Relaxed structures: P63/mmc Ru(0001) on Pm-3m CoGa(111)

9 cells of Ru(0001) on 4 of CoGa(111), with [1-210] along [10-1]; the film is strained by −0.9% and −0.9% in the plane and +0.6% along its normal. The learned potential PET-MAD placed the film on the substrate, for up to three pairs of terminations. DFT then relaxed up to 6 Å on each side of the interface, with the rest of the substrate held and the rest of the film rigid, and the same atoms of each slab alone.

The interface (Co32Ga32Ru54), relaxed in r2SCAN+rVV10:
118
Lattice="8.0208 0 0 -4.0104 6.9462 0 0 0 38.4" pbc="T T F"
Ga -2.004 3.471 6.917
Ga 2.007 3.471 6.917
Ga -4.009 6.944 6.917
Ga 0.001 6.944 6.917
Co 0 2.313 7.783
Co 4.01 2.313 7.783
Co -2.006 5.786 7.783
Co 2.005 5.786 7.783
Ga 2.005 1.157 8.437
Ga 6.015 1.157 8.437
Ga -0.001 4.63 8.437
Ga 4.01 4.63 8.437
Co 2.004 3.472 9.402
Co 6.014 3.472 9.402
Co -0.001 6.945 9.402
Co 4.009 6.945 9.402
Ga -0.001 2.315 10.161
Ga 4.01 2.315 10.161
Ga -2.006 5.788 10.161
Ga 2.004 5.788 10.161
Co 2.004 1.157 10.993
Co 6.015 1.157 10.993
Co -0.001 4.63 10.993
Co 4.01 4.63 10.993
Ga 0 0 11.805
Ga 4.01 0 11.805
Ga -2.005 3.473 11.805
Ga 2.005 3.473 11.805
Co 0 2.315 12.609
Co 4.01 2.315 12.609
Co -2.005 5.789 12.609
Co 2.005 5.789 12.609
Ga 2.005 1.158 13.428
Ga 6.016 1.158 13.428
Ga 0 4.631 13.428
Ga 4.01 4.631 13.428
Co -0.001 0 14.232
Co 4.009 0 14.231
Co 2.004 3.472 14.232
Co 6.014 3.472 14.227
Ga 0.001 2.312 15.088
Ga 4.004 2.311 15.086
Ga -2.008 5.794 15.084
Ga 2.003 5.788 15.075
Co 2 1.159 15.89
Co 6.01 1.159 15.872
Co -0.007 4.628 15.865
Co 4.008 4.628 15.866
Ga 6.012 3.47 16.632
Ga 0.004 0.006 16.66
Ga 3.995 0.003 16.659
Ga 2.001 3.461 16.66
Co 0.015 2.299 17.547
Co 3.981 2.298 17.537
Co -2.017 5.814 17.528
Co 1.996 5.791 17.468
Ga -0.026 4.615 18.42
Ga 4.031 4.603 18.415
Ga 6.017 1.202 18.451
Ga 2 1.134 18.679
Co -2.007 3.487 18.919
Co 2.002 3.575 18.981
Co 0.114 6.887 18.974
Co 3.885 6.865 18.98
Ru -0.666 2.599 20.828
Ru 4.652 2.609 20.83
Ru 5.993 0.29 20.887
Ru -2.023 4.964 20.862
Ru 0.669 4.971 20.884
Ru 3.306 4.961 20.878
Ru 1.983 2.601 21.042
Ru 0.684 0.332 21.054
Ru 3.293 0.326 21.062
Ru 6.001 1.857 22.94
Ru -0.683 4.169 22.947
Ru 1.991 4.176 23.033
Ru 4.67 4.166 22.952
Ru 0.655 6.485 23.047
Ru 3.326 6.484 23.042
Ru 0.644 1.862 23.089
Ru 3.338 1.863 23.086
Ru -2.022 6.473 23.1
Ru -0.71 2.642 25.146
Ru 4.667 2.64 25.148
Ru -2.03 4.932 25.149
Ru 0.634 0.316 25.166
Ru 3.326 0.314 25.164
Ru 5.99 0.327 25.16
Ru 1.979 2.643 25.163
Ru 0.637 4.942 25.158
Ru 3.326 4.943 25.15
Ru 0.666 1.848 27.324
Ru 3.339 1.848 27.324
Ru 6.013 1.848 27.324
Ru -0.671 4.164 27.324
Ru 2.002 4.164 27.324
Ru 4.676 4.164 27.324
Ru -2.008 6.479 27.324
Ru 0.666 6.479 27.324
Ru 3.339 6.479 27.324
Ru 0.665 0.306 29.483
Ru 3.338 0.306 29.483
Ru 6.012 0.306 29.483
Ru -0.672 2.622 29.483
Ru 2.002 2.622 29.483
Ru 4.675 2.622 29.483
Ru -2.009 4.937 29.483
Ru 0.665 4.937 29.483
Ru 3.338 4.937 29.483
Ru 0.667 1.85 31.546
Ru 3.34 1.85 31.546
Ru 6.014 1.85 31.546
Ru -0.67 4.165 31.546
Ru 2.003 4.165 31.546
Ru 4.677 4.165 31.546
Ru -2.007 6.48 31.546
Ru 0.667 6.48 31.546
Ru 3.34 6.48 31.546

The strained slab of P63/mmc Ru(0001) alone (Ru54), relaxed in r2SCAN+rVV10:
54
Lattice="8.0208 0 0 -4.0104 6.9462 0 0 0 24" pbc="T T F"
Ru 0.645 0.302 6.7
Ru 3.318 0.302 6.7
Ru 5.992 0.302 6.7
Ru -0.692 2.617 6.7
Ru 1.982 2.617 6.7
Ru 4.655 2.617 6.7
Ru -2.029 4.933 6.7
Ru 0.645 4.933 6.7
Ru 3.318 4.933 6.7
Ru 0.648 1.844 8.763
Ru 3.322 1.844 8.763
Ru 5.995 1.844 8.763
Ru -0.689 4.159 8.763
Ru 1.985 4.159 8.763
Ru 4.659 4.159 8.763
Ru -2.026 6.475 8.763
Ru 0.648 6.475 8.763
Ru 3.322 6.475 8.763
Ru 0.635 0.308 10.895
Ru 3.308 0.308 10.895
Ru 5.982 0.308 10.895
Ru -0.702 2.623 10.895
Ru 1.972 2.623 10.895
Ru 4.645 2.623 10.895
Ru -2.039 4.938 10.895
Ru 0.635 4.938 10.895
Ru 3.308 4.938 10.895
Ru 0.657 1.839 13.063
Ru 3.33 1.839 13.063
Ru 6.004 1.839 13.063
Ru -0.68 4.154 13.063
Ru 1.993 4.154 13.063
Ru 4.667 4.154 13.063
Ru -2.017 6.47 13.063
Ru 0.657 6.47 13.063
Ru 3.33 6.47 13.063
Ru 0.656 0.297 15.223
Ru 3.329 0.297 15.223
Ru 6.003 0.297 15.223
Ru -0.681 2.612 15.223
Ru 1.992 2.612 15.223
Ru 4.666 2.612 15.223
Ru -2.018 4.927 15.223
Ru 0.656 4.927 15.223
Ru 3.329 4.927 15.223
Ru 0.658 1.84 17.285
Ru 3.331 1.84 17.285
Ru 6.005 1.84 17.285
Ru -0.679 4.155 17.285
Ru 1.994 4.155 17.285
Ru 4.668 4.155 17.285
Ru -2.016 6.471 17.285
Ru 0.658 6.471 17.285
Ru 3.331 6.471 17.285

The interface (Co32Ga32Ru54), relaxed in r2SCAN+rVV10:
118
Lattice="8.0208 0 0 -4.0104 6.9462 0 0 0 38.4" pbc="T T F"
Co 2.001 1.157 6.951
Co 6.011 1.157 6.951
Co -0.004 4.63 6.951
Co 4.006 4.63 6.951
Ga 2.003 3.472 7.412
Ga 6.013 3.472 7.412
Ga -0.002 6.945 7.412
Ga 4.008 6.945 7.412
Co -0.002 2.313 8.362
Co 4.009 2.313 8.362
Co -2.007 5.786 8.362
Co 2.003 5.786 8.362
Ga 2.004 1.156 9.212
Ga 6.015 1.156 9.212
Ga -0.001 4.629 9.212
Ga 4.009 4.629 9.212
Co 2.005 3.472 10.019
Co 6.015 3.472 10.019
Co -0.001 6.945 10.019
Co 4.01 6.945 10.019
Ga -0.001 2.315 10.787
Ga 4.01 2.315 10.787
Ga -2.006 5.788 10.787
Ga 2.004 5.788 10.787
Co 2.005 1.157 11.643
Co 6.015 1.157 11.643
Co 0 4.63 11.643
Co 4.01 4.63 11.643
Ga 0 0 12.434
Ga 4.01 0 12.434
Ga -2.005 3.473 12.434
Ga 2.005 3.473 12.434
Co 0 2.315 13.252
Co 4.01 2.315 13.252
Co -2.005 5.789 13.252
Co 2.005 5.789 13.252
Ga 2.013 1.153 14.074
Ga 6.01 1.154 14.076
Ga 0.001 4.639 14.076
Ga 4.011 4.631 14.076
Co 4.011 0 14.9
Co 2.022 3.483 14.886
Co 6.002 3.483 14.885
Co 4.011 6.928 14.887
Ga -0.001 2.317 15.621
Ga 4.013 2.307 15.759
Ga -1.996 5.793 15.761
Ga 1.996 5.796 15.765
Co 2.012 1.155 16.491
Co 6.01 1.153 16.498
Co 0.002 4.642 16.498
Co 4.008 4.635 16.515
Ga 4.011 0 17.435
Ga 2.028 3.49 17.405
Ga 5.994 3.49 17.398
Ga 4.011 6.922 17.409
Co 0 2.32 17.901
Co 4.017 2.254 18.291
Co -1.948 5.821 18.301
Co 1.943 5.831 18.315
Ga 4.005 4.628 18.837
Ga 1.857 1.252 18.894
Ga 6.169 1.254 18.907
Ga 0.001 4.458 18.908
Ru 3.988 0.027 20.158
Ru -0.015 2.339 20.714
Ru 2.719 2.383 20.915
Ru 5.28 2.378 20.923
Ru -1.409 4.682 20.925
Ru 1.414 4.673 20.918
Ru -2.695 6.898 20.919
Ru 2.689 6.883 20.921
Ru 4 4.656 21.14
Ru 1.331 1.565 22.935
Ru 6.69 1.564 22.931
Ru 0.001 3.869 22.932
Ru 4.006 1.533 22.978
Ru -1.314 6.209 22.979
Ru 1.312 6.205 22.971
Ru 2.653 3.861 23.061
Ru 5.373 3.861 23.056
Ru 4.013 6.218 23.063
Ru 1.334 0.034 25.123
Ru 3.998 0.025 25.095
Ru 6.663 0.034 25.119
Ru -0.016 2.342 25.087
Ru 2.658 2.327 25.122
Ru 5.341 2.326 25.122
Ru -1.333 4.657 25.122
Ru 1.312 4.658 25.119
Ru 3.997 4.656 25.133
Ru 1.348 1.555 27.282
Ru 4.021 1.555 27.282
Ru 6.695 1.555 27.282
Ru 0.011 3.87 27.282
Ru 2.685 3.87 27.282
Ru 5.358 3.87 27.282
Ru -1.326 6.186 27.282
Ru 1.348 6.186 27.282
Ru 4.021 6.186 27.282
Ru 1.347 0.013 29.442
Ru 4.021 0.013 29.442
Ru 6.694 0.013 29.442
Ru 0.01 2.328 29.442
Ru 2.684 2.328 29.442
Ru 5.357 2.328 29.442
Ru -1.327 4.644 29.442
Ru 1.347 4.644 29.442
Ru 4.021 4.644 29.442
Ru 1.349 1.556 31.504
Ru 4.022 1.556 31.504
Ru 6.696 1.556 31.504
Ru 0.012 3.872 31.504
Ru 2.686 3.872 31.504
Ru 5.359 3.872 31.504
Ru -1.325 6.187 31.504
Ru 1.349 6.187 31.504
Ru 4.022 6.187 31.504
